Relaxed structures from a DFT study of these cases:
- a 2-atom Ta cluster on TiN(111), with a full layer of O in the places of the next N
- a single Ta adatom on TiN(111), with a full layer of O in the places of the next N
- a 3-atom Ta cluster on TiN(111), with a full layer of O in the places of the next N
- a 4-atom Ta cluster on TiN(111), with a full layer of O in the places of the next N
- a 5-atom Ta cluster on TiN(111), with a full layer of O in the places of the next N
- a 6-atom Ta cluster on TiN(111), with a full layer of O in the places of the next N

They can include metastable forms and reference structures, such as a clean host or a free molecule. Learned potentials proposed many of the starting structures, and made any amorphous part.

A slab (N36O24Ta5Ti48, net moment 1.1 μB), relaxed in r2SCAN+rVV10 with the first 48 atoms held:
113
Lattice="10.3475 0 0 -5.1737 8.9612 0 0 0 27.7" pbc="T T F"
O 1.725 0 2
O 6.898 0 2
O -0.862 1.494 2
O 4.311 1.494 2
O 1.725 2.987 2
O 6.898 2.987 2
O -0.862 4.481 2
O 4.311 4.481 2
O -3.449 5.974 2
O 1.725 5.974 2
O -0.862 7.468 2
O 4.311 7.468 2
Ti 3.449 0 2.95
Ti 8.623 0 2.95
Ti 0.862 1.494 2.95
Ti 6.036 1.494 2.95
Ti -1.725 2.987 2.95
Ti 3.449 2.987 2.95
Ti 0.862 4.481 2.95
Ti 6.036 4.481 2.95
Ti -1.725 5.974 2.95
Ti 3.449 5.974 2.95
Ti -4.312 7.468 2.95
Ti 0.862 7.468 2.95
N 0 0 4.17
N 5.174 0 4.17
N 2.587 1.494 4.17
N 7.761 1.494 4.17
N 0 2.987 4.17
N 5.174 2.987 4.17
N -2.587 4.481 4.17
N 2.587 4.481 4.17
N 0 5.974 4.17
N 5.174 5.974 4.17
N -2.587 7.468 4.17
N 2.587 7.468 4.17
Ti 1.725 0 5.389
Ti 6.898 0 5.389
Ti -0.862 1.494 5.389
Ti 4.311 1.494 5.389
Ti 1.725 2.987 5.389
Ti 6.898 2.987 5.389
Ti -0.862 4.481 5.389
Ti 4.311 4.481 5.389
Ti -3.449 5.974 5.389
Ti 1.725 5.974 5.389
Ti -0.862 7.468 5.389
Ti 4.311 7.468 5.389
N 0.866 1.489 6.618
N 6.037 1.491 6.616
N -1.722 2.985 6.609
N 3.444 2.989 6.618
N 0.861 4.485 6.614
N 6.029 4.478 6.606
N -1.72 5.977 6.605
N 3.442 5.976 6.616
N -4.311 7.472 6.607
N 0.861 7.463 6.615
N -1.726 8.959 6.619
N 3.454 8.959 6.611
Ti 5.172 0.001 7.826
Ti 2.601 1.494 7.835
Ti 7.769 1.492 7.83
Ti 0.003 2.981 7.829
Ti 5.159 2.976 7.838
Ti 2.581 4.479 7.838
Ti 7.753 4.483 7.801
Ti 5.171 5.972 7.816
Ti -0.014 5.977 7.854
Ti -2.598 7.452 7.862
Ti 2.576 7.478 7.861
Ti -5.168 8.958 7.852
N 6.905 2.975 9.038
N -3.422 6.012 9.033
N 6.893 0 9.068
N 4.303 1.493 9.087
N 9.48 1.479 9.055
N 1.732 2.987 9.082
N -0.857 4.49 9.057
N 4.297 4.472 9.063
N 1.707 5.965 9.052
N -0.864 7.457 9.071
N 4.316 7.482 9.059
N -3.461 8.952 9.071
Ti 6.114 4.558 10.101
Ti 6.041 1.435 10.215
Ti -1.66 3.004 10.221
Ti 3.415 6.03 10.215
Ti -1.764 8.889 10.232
Ti 0.809 1.484 10.255
Ti 3.433 2.995 10.302
Ti 0.875 4.492 10.32
Ti -1.727 5.956 10.331
Ti 0.875 7.426 10.266
Ti 6.005 7.448 10.319
Ti 3.454 8.955 10.307
O 0.008 2.984 11.261
O 5.363 3.124 11.292
O 7.719 4.381 11.339
O -0.024 5.969 11.269
O -2.608 7.433 11.266
O 2.575 7.483 11.271
O 5.165 8.952 11.27
O 2.544 1.435 11.374
O 7.808 1.54 11.357
O 2.476 4.586 11.45
O 5.139 5.882 11.408
O -0.021 8.913 11.404
Ta 4.216 4.308 12.511
Ta 6.713 2.682 12.788
Ta 3.087 1.913 13.239
Ta 5.263 0.576 13.296
Ta 5.008 2.985 14.672

A slab (N36O24Ta5Ti48, net moment 1 μB), relaxed in r2SCAN+rVV10 with the first 48 atoms held:
113
Lattice="10.3475 0 0 -5.1737 8.9612 0 0 0 27.7" pbc="T T F"
O 1.725 0 2
O 6.898 0 2
O -0.862 1.494 2
O 4.311 1.494 2
O 1.725 2.987 2
O 6.898 2.987 2
O -0.862 4.481 2
O 4.311 4.481 2
O -3.449 5.974 2
O 1.725 5.974 2
O -0.862 7.468 2
O 4.311 7.468 2
Ti 3.449 0 2.95
Ti 8.623 0 2.95
Ti 0.862 1.494 2.95
Ti 6.036 1.494 2.95
Ti -1.725 2.987 2.95
Ti 3.449 2.987 2.95
Ti 0.862 4.481 2.95
Ti 6.036 4.481 2.95
Ti -1.725 5.974 2.95
Ti 3.449 5.974 2.95
Ti -4.312 7.468 2.95
Ti 0.862 7.468 2.95
N 0 0 4.17
N 5.174 0 4.17
N 2.587 1.494 4.17
N 7.761 1.494 4.17
N 0 2.987 4.17
N 5.174 2.987 4.17
N -2.587 4.481 4.17
N 2.587 4.481 4.17
N 0 5.974 4.17
N 5.174 5.974 4.17
N -2.587 7.468 4.17
N 2.587 7.468 4.17
Ti 1.725 0 5.389
Ti 6.898 0 5.389
Ti -0.862 1.494 5.389
Ti 4.311 1.494 5.389
Ti 1.725 2.987 5.389
Ti 6.898 2.987 5.389
Ti -0.862 4.481 5.389
Ti 4.311 4.481 5.389
Ti -3.449 5.974 5.389
Ti 1.725 5.974 5.389
Ti -0.862 7.468 5.389
Ti 4.311 7.468 5.389
N 8.618 0.01 6.608
N 0.864 1.496 6.614
N 6.038 1.491 6.621
N 3.455 2.984 6.609
N 8.617 2.984 6.618
N 0.856 4.484 6.609
N 6.048 4.471 6.615
N -1.728 5.974 6.621
N 3.453 5.98 6.599
N -4.3 7.468 6.608
N 0.848 7.474 6.615
N -1.725 8.955 6.618
Ti 2.598 1.498 7.826
Ti -0.002 2.999 7.826
Ti 5.172 2.985 7.842
Ti 2.587 4.481 7.807
Ti -0.001 5.972 7.842
Ti 5.191 5.965 7.798
Ti 2.57 7.478 7.798
Ti 5.167 8.95 7.825
Ti 5.163 0.011 7.884
Ti 7.763 1.493 7.862
Ti -2.572 4.477 7.884
Ti -2.589 7.47 7.862
N 1.728 2.993 9.049
N 4.344 4.466 9.022
N 1.696 5.995 9.022
N 4.328 7.497 9.018
N 6.905 0.002 9.085
N 4.325 1.473 9.069
N 9.471 1.496 9.067
N 6.9 2.984 9.1
N -0.886 4.482 9.069
N -3.451 5.981 9.085
N -0.866 7.468 9.1
N -3.441 8.95 9.067
Ti 3.473 6.015 10.025
Ti 0.825 1.429 10.223
Ti 3.504 2.942 10.174
Ti 0.795 4.505 10.174
Ti 3.449 0.018 10.326
Ti 8.602 0.007 10.325
Ti 6.053 1.49 10.313
Ti -1.709 2.995 10.325
Ti 6.07 4.508 10.293
Ti -1.736 5.987 10.313
Ti -4.295 7.453 10.325
Ti 0.869 7.51 10.292
O 2.608 4.518 11.198
O 5.166 0.007 11.29
O 2.503 1.536 11.344
O 7.781 1.481 11.284
O 0.078 2.936 11.344
O -2.577 4.478 11.29
O 5.061 5.992 11.323
O 2.659 7.38 11.323
O -2.608 7.48 11.284
O 5.161 8.94 11.258
O 5.15 3.035 11.492
O 0.053 5.977 11.492
Ta 1.873 3.244 12.673
Ta 3.297 5.712 12.801
Ta 4.428 3.401 13.411
Ta 0.731 5.535 13.411
Ta 2.543 4.404 14.945

A slab (N36O24Ta5Ti48), relaxed in r2SCAN+rVV10 with the first 48 atoms held:
113
Lattice="10.3475 0 0 -5.1737 8.9612 0 0 0 27.7" pbc="T T F"
O 1.725 0 2
O 6.898 0 2
O -0.862 1.494 2
O 4.311 1.494 2
O 1.725 2.987 2
O 6.898 2.987 2
O -0.862 4.481 2
O 4.311 4.481 2
O -3.449 5.974 2
O 1.725 5.974 2
O -0.862 7.468 2
O 4.311 7.468 2
Ti 3.449 0 2.95
Ti 8.623 0 2.95
Ti 0.862 1.494 2.95
Ti 6.036 1.494 2.95
Ti -1.725 2.987 2.95
Ti 3.449 2.987 2.95
Ti 0.862 4.481 2.95
Ti 6.036 4.481 2.95
Ti -1.725 5.974 2.95
Ti 3.449 5.974 2.95
Ti -4.312 7.468 2.95
Ti 0.862 7.468 2.95
N 0 0 4.17
N 5.174 0 4.17
N 2.587 1.494 4.17
N 7.761 1.494 4.17
N 0 2.987 4.17
N 5.174 2.987 4.17
N -2.587 4.481 4.17
N 2.587 4.481 4.17
N 0 5.974 4.17
N 5.174 5.974 4.17
N -2.587 7.468 4.17
N 2.587 7.468 4.17
Ti 1.725 0 5.389
Ti 6.898 0 5.389
Ti -0.862 1.494 5.389
Ti 4.311 1.494 5.389
Ti 1.725 2.987 5.389
Ti 6.898 2.987 5.389
Ti -0.862 4.481 5.389
Ti 4.311 4.481 5.389
Ti -3.449 5.974 5.389
Ti 1.725 5.974 5.389
Ti -0.862 7.468 5.389
Ti 4.311 7.468 5.389
N 3.449 0.004 6.626
N 8.633 0.006 6.617
N 0.87 1.497 6.617
N 6.037 1.497 6.616
N 3.445 2.983 6.622
N 8.62 2.984 6.61
N 0.869 4.48 6.612
N 6.026 4.48 6.619
N -1.727 5.971 6.6
N 3.455 5.978 6.617
N 0.873 7.469 6.603
N 6.031 7.471 6.619
Ti 0.021 0.015 7.844
Ti 0.002 2.987 7.812
Ti 5.159 2.97 7.833
Ti 2.6 4.481 7.825
Ti 7.744 4.486 7.828
Ti -0.005 5.99 7.779
Ti -2.579 7.441 7.825
Ti 2.605 7.486 7.839
Ti 0.023 8.951 7.832
Ti 2.584 1.494 7.865
Ti 7.761 1.494 7.859
Ti 5.181 5.98 7.856
N 9.478 1.448 9.043
N 1.745 2.974 9.039
N 6.909 2.962 9.048
N -0.866 4.494 8.98
N 4.35 4.467 9.045
N 1.732 6 9.002
N -0.882 7.504 9.05
N 1.709 0.002 9.093
N 6.869 0 9.055
N 4.317 1.512 9.106
N -3.429 6.005 9.063
N 4.308 7.427 9.083
Ti 0.887 4.489 10.124
Ti 8.655 2.921 10.209
Ti 6.181 4.47 10.194
Ti -1.727 6.023 10.235
Ti 0.814 7.512 10.226
Ti 3.377 8.862 10.215
Ti 3.411 0.041 10.314
Ti 6.056 1.459 10.309
Ti 0.784 1.578 10.294
Ti 3.448 3.068 10.336
Ti 3.421 5.878 10.311
Ti -4.299 7.492 10.288
O 5.156 0.003 11.261
O -2.581 7.472 11.253
O 10.284 0 11.372
O 2.523 1.499 11.414
O 5.303 2.99 11.441
O -2.462 4.474 11.379
O 5.228 5.888 11.43
O 2.489 7.386 11.445
O 7.813 1.378 11.463
O -0.016 6.094 11.475
Ta -0.517 4.024 12.197
Ta 4.353 4.404 12.44
Ta 1.773 5.668 12.431
Ta -0.782 1.402 12.638
Ta 1.79 2.728 12.867
O 2.799 4.354 13.671
O 0.787 1.361 13.799

A slab (N36O24Ta5Ti48, net moment 0.8 μB), relaxed in RPBE with the first 48 atoms held:
113
Lattice="10.3475 0 0 -5.1737 8.9612 0 0 0 27.7" pbc="T T F"
O 1.725 0 2
O 6.898 0 2
O -0.862 1.494 2
O 4.311 1.494 2
O 1.725 2.987 2
O 6.898 2.987 2
O -0.862 4.481 2
O 4.311 4.481 2
O -3.449 5.974 2
O 1.725 5.974 2
O -0.862 7.468 2
O 4.311 7.468 2
Ti 3.449 0 2.95
Ti 8.623 0 2.95
Ti 0.862 1.494 2.95
Ti 6.036 1.494 2.95
Ti -1.725 2.987 2.95
Ti 3.449 2.987 2.95
Ti 0.862 4.481 2.95
Ti 6.036 4.481 2.95
Ti -1.725 5.974 2.95
Ti 3.449 5.974 2.95
Ti -4.312 7.468 2.95
Ti 0.862 7.468 2.95
N 0 0 4.17
N 5.174 0 4.17
N 2.587 1.494 4.17
N 7.761 1.494 4.17
N 0 2.987 4.17
N 5.174 2.987 4.17
N -2.587 4.481 4.17
N 2.587 4.481 4.17
N 0 5.974 4.17
N 5.174 5.974 4.17
N -2.587 7.468 4.17
N 2.587 7.468 4.17
Ti 1.725 0 5.389
Ti 6.898 0 5.389
Ti -0.862 1.494 5.389
Ti 4.311 1.494 5.389
Ti 1.725 2.987 5.389
Ti 6.898 2.987 5.389
Ti -0.862 4.481 5.389
Ti 4.311 4.481 5.389
Ti -3.449 5.974 5.389
Ti 1.725 5.974 5.389
Ti -0.862 7.468 5.389
Ti 4.311 7.468 5.389
N 8.63 0 6.647
N 0.856 1.502 6.647
N 6.039 1.494 6.646
N -1.715 2.989 6.65
N -1.724 5.974 6.648
N 3.449 5.969 6.643
N 0.858 7.465 6.647
N 6.035 7.467 6.642
N 3.443 0.003 6.653
N 3.443 2.991 6.655
N 0.86 4.478 6.651
N 6.035 4.479 6.652
Ti 0.027 0.01 7.906
Ti 5.172 0.007 7.88
Ti 2.569 1.499 7.878
Ti 7.761 1.498 7.873
Ti 0.003 2.992 7.936
Ti 5.165 2.973 7.879
Ti -2.584 4.479 7.895
Ti 2.574 4.496 7.924
Ti -0.007 5.975 7.885
Ti 5.167 5.975 7.895
Ti -2.587 7.455 7.899
Ti 2.578 7.464 7.874
N 1.713 0.008 9.135
N 4.332 1.5 9.146
N 6.905 3 9.118
N 4.3 4.491 9.135
N -3.452 5.985 9.125
N 1.724 5.96 9.143
N -0.885 7.441 9.134
N 4.295 7.46 9.119
N 1.729 8.951 9.11
N -0.847 1.501 9.15
N 1.737 2.985 9.18
N -0.859 4.484 9.151
Ti -1.771 8.96 10.243
Ti -1.692 3.011 10.341
Ti 6.011 4.539 10.29
Ti 0.862 7.418 10.254
Ti 3.506 8.937 10.273
Ti 0.835 1.492 10.417
Ti 6.182 1.512 10.37
Ti 3.442 3.021 10.369
Ti 0.881 4.447 10.404
Ti -1.762 5.907 10.366
Ti 3.45 5.984 10.403
Ti 5.983 7.47 10.35
O 5.193 0.04 11.363
O 10.326 0.004 11.403
O -0.012 2.979 11.421
O 2.59 4.493 11.413
O 5.163 5.981 11.394
O -2.658 7.423 11.506
O 2.546 7.526 11.542
O 2.785 1.486 11.612
O 5.204 3.051 11.573
O 7.701 4.417 11.633
O -0.022 6.064 11.663
Ta 6.88 2.833 12.668
Ta 6.912 0.047 12.768
Ta 4.186 0.748 13.012
Ta -0.042 6.868 13.498
Ta -2.368 7.613 13.479
O 7.803 1.492 13.714

A slab (N36O24Ta5Ti48), relaxed in PBEsol with the first 48 atoms held:
113
Lattice="10.3475 0 0 -5.1737 8.9612 0 0 0 27.7" pbc="T T F"
O 1.725 0 2
O 6.898 0 2
O -0.862 1.494 2
O 4.311 1.494 2
O 1.725 2.987 2
O 6.898 2.987 2
O -0.862 4.481 2
O 4.311 4.481 2
O -3.449 5.974 2
O 1.725 5.974 2
O -0.862 7.468 2
O 4.311 7.468 2
Ti 3.449 0 2.95
Ti 8.623 0 2.95
Ti 0.862 1.494 2.95
Ti 6.036 1.494 2.95
Ti -1.725 2.987 2.95
Ti 3.449 2.987 2.95
Ti 0.862 4.481 2.95
Ti 6.036 4.481 2.95
Ti -1.725 5.974 2.95
Ti 3.449 5.974 2.95
Ti -4.312 7.468 2.95
Ti 0.862 7.468 2.95
N 0 0 4.17
N 5.174 0 4.17
N 2.587 1.494 4.17
N 7.761 1.494 4.17
N 0 2.987 4.17
N 5.174 2.987 4.17
N -2.587 4.481 4.17
N 2.587 4.481 4.17
N 0 5.974 4.17
N 5.174 5.974 4.17
N -2.587 7.468 4.17
N 2.587 7.468 4.17
Ti 1.725 0 5.389
Ti 6.898 0 5.389
Ti -0.862 1.494 5.389
Ti 4.311 1.494 5.389
Ti 1.725 2.987 5.389
Ti 6.898 2.987 5.389
Ti -0.862 4.481 5.389
Ti 4.311 4.481 5.389
Ti -3.449 5.974 5.389
Ti 1.725 5.974 5.389
Ti -0.862 7.468 5.389
Ti 4.311 7.468 5.389
N 8.628 0 6.604
N 0.851 1.503 6.598
N 6.042 1.491 6.601
N -1.714 2.988 6.603
N 3.44 2.995 6.601
N 0.859 4.483 6.607
N 6.044 4.476 6.596
N -1.717 5.968 6.604
N 3.452 5.978 6.603
N 0.865 7.467 6.6
N 6.029 7.465 6.595
N -1.732 8.959 6.603
Ti 0.024 0.003 7.824
Ti 2.568 1.505 7.787
Ti 7.771 1.5 7.8
Ti 0.001 3 7.849
Ti 5.157 2.991 7.775
Ti -2.581 4.47 7.836
Ti 2.576 4.497 7.832
Ti 0.005 5.986 7.806
Ti 5.188 5.953 7.799
Ti -2.596 7.44 7.803
Ti 2.584 7.479 7.834
Ti -0.008 8.951 7.788
N 1.709 0.002 9
N -0.826 1.492 9.041
N 4.298 1.509 8.997
N 6.907 3.001 8.985
N 4.298 4.503 9.017
N 1.716 5.974 9.044
N 6.895 5.974 9.014
N -0.877 7.427 9.034
N 4.293 7.492 9.033
N 1.738 8.955 9.009
N 1.742 2.991 9.05
N -0.867 4.452 9.064
Ti 6.07 1.514 10.092
Ti -1.795 8.942 10.086
Ti 3.449 3.03 10.223
Ti 6.012 4.532 10.159
Ti -1.764 5.867 10.228
Ti 0.875 7.44 10.194
Ti 5.974 7.453 10.197
Ti 8.686 0.084 10.296
Ti 0.893 1.496 10.269
Ti 8.67 2.901 10.298
Ti 0.9 4.46 10.253
Ti 3.436 6 10.257
O 5.094 0.073 11.147
O 0.059 3 11.228
O 2.605 4.5 11.233
O 5.179 5.969 11.214
O -5.093 8.943 11.224
O -2.663 7.419 11.279
O 2.659 7.503 11.341
O 2.751 1.47 11.405
O 5.146 3.024 11.404
O 7.707 4.381 11.419
O -0.028 6.016 11.463
O 8.345 1.471 12.055
Ta 6.846 2.705 12.333
Ta 6.751 0 12.382
Ta 4.148 0.725 12.815
Ta -0.066 6.932 13.232
Ta -2.404 7.596 13.205

A slab (N36O24Ta5Ti48), relaxed in RPBE with the first 48 atoms held:
113
Lattice="10.3475 0 0 -5.1737 8.9612 0 0 0 27.7" pbc="T T F"
O 1.725 0 2
O 6.898 0 2
O -0.862 1.494 2
O 4.311 1.494 2
O 1.725 2.987 2
O 6.898 2.987 2
O -0.862 4.481 2
O 4.311 4.481 2
O -3.449 5.974 2
O 1.725 5.974 2
O -0.862 7.468 2
O 4.311 7.468 2
Ti 3.449 0 2.95
Ti 8.623 0 2.95
Ti 0.862 1.494 2.95
Ti 6.036 1.494 2.95
Ti -1.725 2.987 2.95
Ti 3.449 2.987 2.95
Ti 0.862 4.481 2.95
Ti 6.036 4.481 2.95
Ti -1.725 5.974 2.95
Ti 3.449 5.974 2.95
Ti -4.312 7.468 2.95
Ti 0.862 7.468 2.95
N 0 0 4.17
N 5.174 0 4.17
N 2.587 1.494 4.17
N 7.761 1.494 4.17
N 0 2.987 4.17
N 5.174 2.987 4.17
N -2.587 4.481 4.17
N 2.587 4.481 4.17
N 0 5.974 4.17
N 5.174 5.974 4.17
N -2.587 7.468 4.17
N 2.587 7.468 4.17
Ti 1.725 0 5.389
Ti 6.898 0 5.389
Ti -0.862 1.494 5.389
Ti 4.311 1.494 5.389
Ti 1.725 2.987 5.389
Ti 6.898 2.987 5.389
Ti -0.862 4.481 5.389
Ti 4.311 4.481 5.389
Ti -3.449 5.974 5.389
Ti 1.725 5.974 5.389
Ti -0.862 7.468 5.389
Ti 4.311 7.468 5.389
N 8.626 -0.001 6.647
N 6.036 1.493 6.649
N -1.72 2.985 6.644
N 3.444 2.988 6.649
N 0.863 4.485 6.649
N 6.028 4.479 6.64
N -1.721 5.975 6.64
N -4.314 7.47 6.643
N 0.862 7.465 6.647
N 3.448 -0.001 6.651
N 0.867 1.489 6.652
N 3.441 5.979 6.651
Ti 0.004 0.001 7.905
Ti 2.6 1.494 7.898
Ti 7.767 1.496 7.886
Ti 0.009 2.983 7.893
Ti 5.157 2.981 7.9
Ti 2.587 4.48 7.891
Ti 7.75 4.479 7.854
Ti -0.012 5.977 7.905
Ti 5.166 5.968 7.872
Ti -2.599 7.453 7.913
Ti 2.574 7.487 7.925
Ti -0.002 8.958 7.879
N 9.477 1.485 9.141
N 6.904 2.981 9.117
N -0.854 4.488 9.137
N 4.303 4.478 9.142
N -3.427 6.005 9.108
N 1.712 5.967 9.13
N -0.861 7.457 9.143
N 4.315 7.483 9.138
N -3.462 8.953 9.147
N 1.725 8.952 9.133
N 4.3 1.494 9.152
N 1.728 2.991 9.153
Ti 6.122 4.556 10.21
Ti 6.048 1.419 10.256
Ti -1.675 3.012 10.342
Ti 3.425 6.018 10.316
Ti -1.754 8.901 10.316
Ti 0.808 1.484 10.351
Ti 3.423 3.005 10.364
Ti 0.888 4.484 10.419
Ti -1.712 5.968 10.42
Ti 0.876 7.429 10.37
Ti 6.013 7.469 10.412
Ti 3.442 8.956 10.403
O 0.002 2.983 11.391
O 5.329 3.103 11.446
O 7.741 4.437 11.418
O -0.021 5.971 11.399
O -2.604 7.441 11.385
O 2.579 7.479 11.403
O 5.164 8.958 11.403
O 2.569 1.452 11.5
O 7.749 1.571 11.531
O 2.482 4.577 11.637
O 5.155 5.903 11.576
O -0.023 8.9 11.579
Ta 4.231 4.384 12.709
Ta 6.494 2.531 13.014
Ta 3.146 1.931 13.383
Ta 5.185 0.411 13.54
Ta 4.893 3.057 14.993

A slab (N36O24Ta5Ti48), relaxed in PBEsol with the first 48 atoms held:
113
Lattice="10.3475 0 0 -5.1737 8.9612 0 0 0 27.7" pbc="T T F"
O 1.725 0 2
O 6.898 0 2
O -0.862 1.494 2
O 4.311 1.494 2
O 1.725 2.987 2
O 6.898 2.987 2
O -0.862 4.481 2
O 4.311 4.481 2
O -3.449 5.974 2
O 1.725 5.974 2
O -0.862 7.468 2
O 4.311 7.468 2
Ti 3.449 0 2.95
Ti 8.623 0 2.95
Ti 0.862 1.494 2.95
Ti 6.036 1.494 2.95
Ti -1.725 2.987 2.95
Ti 3.449 2.987 2.95
Ti 0.862 4.481 2.95
Ti 6.036 4.481 2.95
Ti -1.725 5.974 2.95
Ti 3.449 5.974 2.95
Ti -4.312 7.468 2.95
Ti 0.862 7.468 2.95
N 0 0 4.17
N 5.174 0 4.17
N 2.587 1.494 4.17
N 7.761 1.494 4.17
N 0 2.987 4.17
N 5.174 2.987 4.17
N -2.587 4.481 4.17
N 2.587 4.481 4.17
N 0 5.974 4.17
N 5.174 5.974 4.17
N -2.587 7.468 4.17
N 2.587 7.468 4.17
Ti 1.725 0 5.389
Ti 6.898 0 5.389
Ti -0.862 1.494 5.389
Ti 4.311 1.494 5.389
Ti 1.725 2.987 5.389
Ti 6.898 2.987 5.389
Ti -0.862 4.481 5.389
Ti 4.311 4.481 5.389
Ti -3.449 5.974 5.389
Ti 1.725 5.974 5.389
Ti -0.862 7.468 5.389
Ti 4.311 7.468 5.389
N 3.451 0.002 6.605
N 0.863 1.491 6.604
N 6.038 1.492 6.608
N -1.723 2.983 6.6
N 3.447 2.989 6.608
N 0.858 4.483 6.601
N 6.031 4.472 6.588
N -1.72 5.978 6.59
N 3.444 5.974 6.601
N -4.31 7.474 6.591
N 0.86 7.467 6.604
N 3.454 8.958 6.601
Ti 5.172 0.001 7.806
Ti 2.591 1.495 7.804
Ti 7.769 1.488 7.814
Ti 0.004 2.982 7.823
Ti 5.168 2.977 7.828
Ti 2.577 4.485 7.815
Ti 7.755 4.481 7.779
Ti -0.012 5.981 7.819
Ti 5.177 5.97 7.779
Ti -2.592 7.459 7.836
Ti 2.581 7.468 7.824
Ti -5.161 8.954 7.82
N 6.896 0.001 9.043
N 9.488 1.471 9.016
N 1.727 2.985 9.044
N 6.906 2.973 9.016
N -0.854 4.484 9.019
N 4.296 4.481 9.017
N -3.422 6.022 8.98
N 1.704 5.966 9.016
N -0.863 7.456 9.035
N 4.31 7.476 9.019
N -3.458 8.955 9.034
N 4.314 1.498 9.065
Ti 6.098 4.58 10.032
Ti 0.811 1.483 10.216
Ti 6.065 1.454 10.233
Ti -1.673 2.977 10.181
Ti 3.402 2.992 10.237
Ti 3.416 6.013 10.18
Ti 0.88 7.418 10.218
Ti -1.768 8.889 10.192
Ti 8.622 0.012 10.28
Ti 0.872 4.487 10.28
Ti -1.726 5.952 10.261
Ti 6.014 7.453 10.262
O 0.002 2.98 11.219
O 5.29 3.182 11.201
O -0.026 5.969 11.216
O -2.606 7.437 11.21
O 2.58 7.467 11.219
O 5.182 8.937 11.216
O 2.546 1.433 11.352
O 7.908 1.424 11.425
O 7.717 4.427 11.353
O 2.449 4.575 11.427
O 5.149 5.909 11.356
O -0.033 8.896 11.354
Ta 4.218 4.348 12.444
Ta 6.828 2.837 12.45
Ta 5.277 0.665 13.185
Ta 3.111 1.926 13.182
Ta 5.186 3.015 14.494

A slab (N36O24Ta6Ti48), relaxed in r2SCAN+rVV10 with the first 48 atoms held:
114
Lattice="10.3475 0 0 -5.1737 8.9612 0 0 0 27.7" pbc="T T F"
O 1.725 0 2
O 6.898 0 2
O -0.862 1.494 2
O 4.311 1.494 2
O 1.725 2.987 2
O 6.898 2.987 2
O -0.862 4.481 2
O 4.311 4.481 2
O -3.449 5.974 2
O 1.725 5.974 2
O -0.862 7.468 2
O 4.311 7.468 2
Ti 3.449 0 2.95
Ti 8.623 0 2.95
Ti 0.862 1.494 2.95
Ti 6.036 1.494 2.95
Ti -1.725 2.987 2.95
Ti 3.449 2.987 2.95
Ti 0.862 4.481 2.95
Ti 6.036 4.481 2.95
Ti -1.725 5.974 2.95
Ti 3.449 5.974 2.95
Ti -4.312 7.468 2.95
Ti 0.862 7.468 2.95
N 0 0 4.17
N 5.174 0 4.17
N 2.587 1.494 4.17
N 7.761 1.494 4.17
N 0 2.987 4.17
N 5.174 2.987 4.17
N -2.587 4.481 4.17
N 2.587 4.481 4.17
N 0 5.974 4.17
N 5.174 5.974 4.17
N -2.587 7.468 4.17
N 2.587 7.468 4.17
Ti 1.725 0 5.389
Ti 6.898 0 5.389
Ti -0.862 1.494 5.389
Ti 4.311 1.494 5.389
Ti 1.725 2.987 5.389
Ti 6.898 2.987 5.389
Ti -0.862 4.481 5.389
Ti 4.311 4.481 5.389
Ti -3.449 5.974 5.389
Ti 1.725 5.974 5.389
Ti -0.862 7.468 5.389
Ti 4.311 7.468 5.389
N 8.631 0.001 6.616
N 0.865 1.488 6.615
N 6.036 1.495 6.617
N -1.71 2.987 6.619
N 3.45 2.988 6.617
N 0.859 4.488 6.616
N 6.039 4.487 6.61
N -1.72 5.973 6.614
N 3.442 5.987 6.619
N 0.857 7.467 6.615
N 6.033 7.471 6.614
N -1.728 8.956 6.62
Ti 5.174 0.01 7.838
Ti 2.595 1.499 7.838
Ti 7.757 1.497 7.82
Ti 5.184 3.004 7.815
Ti 2.591 4.479 7.82
Ti 7.759 4.467 7.82
Ti 5.163 5.966 7.82
Ti 0.004 0.002 7.865
Ti 0.046 2.984 7.862
Ti -0.001 5.979 7.865
Ti -2.599 7.446 7.861
Ti 2.561 7.506 7.862
N 6.896 5.971 9.048
N 1.714 0.012 9.06
N -0.854 1.494 9.079
N 4.299 1.472 9.056
N 1.712 2.984 9.064
N 6.907 2.991 9.069
N -0.833 4.474 9.051
N 4.31 4.49 9.069
N 1.721 5.982 9.079
N -0.846 7.465 9.06
N 4.291 7.49 9.051
N 1.728 8.949 9.064
Ti 6.058 1.423 10.158
Ti -1.638 2.988 10.228
Ti 3.377 2.971 10.157
Ti 6.074 4.546 10.206
Ti -1.669 5.957 10.229
Ti 3.407 6.05 10.229
Ti 5.993 7.507 10.229
Ti 8.606 0.022 10.322
Ti 0.885 1.473 10.339
Ti 0.889 4.477 10.323
Ti 0.833 7.478 10.339
Ti -1.805 8.822 10.278
O 10.344 0.002 11.273
O 0.04 2.974 11.268
O 5.165 2.973 11.322
O 0.003 5.973 11.273
O 2.555 7.496 11.268
O 5.091 0.064 11.367
O 2.683 1.454 11.367
O 7.75 1.573 11.449
O 2.661 4.511 11.449
O -2.437 4.394 11.482
O 5.024 6.06 11.481
O -2.63 7.393 11.474
Ta 6.765 5.744 12.461
Ta 4.364 1.585 12.807
Ta 6.748 2.855 12.772
Ta 4.271 4.283 12.772
Ta 6.197 4.759 14.8
Ta 5.016 2.715 14.954
